Relaxed crystal structures

Ga2Te5 (C2/m), relaxed in r2SCAN:
{"group": "C2/m", "cell": {"a": 16.428, "b": 4.176, "c": 8.563, "beta": 123.17}, "sites": [["Ga", "4i", 0.738, 0, 0.1479], ["Te", "2a", 0, 0, 0], ["Te", "4i", 0.6313, 0, 0.2832], ["Te", "4i", 0.6427, 0, 0.7737]]}

Sr2Ge (Pnma), relaxed in r2SCANh:
{"group": "Pnma", "cell": {"a": 8.159, "b": 5.167, "c": 9.586}, "sites": [["Sr", "4c", 0.0177, 0.25, 0.1736], ["Sr", "4c", 0.1503, 0.25, 0.5793], ["Ge", "4c", 0.2533, 0.25, 0.8995]]}
